Computed properties of MoTi4C5 (I4/m)

This crystal was derived from TaTi4C5 (I4/m; itself a constructed crystal) by replacing Ta by Mo.

How was it computed?
Our DFT code relaxed the cell in r2SCAN, with our DFT code's soft PAW datasets, plane waves to 500 eV, Gaussian smearing of 0.1 eV. A copy was also relaxed with PBEsol (our DFT code) and the machine-learned potential PET-OMAD-S.

Computing times, on virtual CPUs of a shared AMD EPYC server
Method | k-points | One run
r2SCAN (our DFT code) | 8×8×8 | 52 s on 1 CPU
PBEsol (our DFT code) | 8×8×8 | 35 s on 1 CPU
MS-PBEl (VASP) | 8×8×8 | not given
SCAN (VASP) | 8×8×8 | not given
HSE06 (our DFT code) | 8×8×8 | 60 s on 6 CPUs
HSE12s (our DFT code) | 8×8×8 | 77 s on 6 CPUs
PET-OMAD-S | n/a | under 1 s on 1 CPU
One run is the wall time to compute the 10-atom cell from scratch, at fixed geometry with those k-points, plus any analysis of its bands, orbitals and charges, which differs between methods.

The formation energy's elemental references include diamond-cubic C. The resistivity is only the part that phonons cause in a perfect, ordered crystal, by the Boltzmann equation with harmonic phonons and no thermal expansion. In tests, half of 74 compounds measured 1.1 to 2 times r2SCAN's value, or 1.2 to 2.1 times PBEsol's, in part from their defects. A quarter measured more, carbides often several times as much, and a few about a third less than was computed. The mean over directions is the inverse of the mean conductivity, and is near a polycrystal's value.

Where are the atoms?
The crystal is tetragonal, I4/m (No. 87), with a = 6.843 Å, c = 4.317 Å. Its sites are C 2b (0, 0, 1/2), 8h (0.301, 0.101, 0); Ti 8h (0.200, 0.402, 0); Mo 2a (0, 0, 0).

What is known of its stability?
At 0 K, r2SCAN finds no imaginary vibration in a supercell of 640 atoms.

What does the calculation predict?
Method | Formation energy (eV/atom) | Volume per atom (Å³) | Resistivity from phonons at 300 K (mean over directions), in μΩ cm | Bulk modulus (GPa)
r2SCAN | −0.887 | 10.11 | 41.2 | n/a
PBEsol | −0.802 | 9.88 | 28.0 | 291
PET-OMAD-S | −0.800 | 9.89 | n/a | 271

It has no band gap in r2SCAN, and the states at the Fermi level are mainly Ti d, Mo d and C p. It has none in HSE06 or HSE12s either.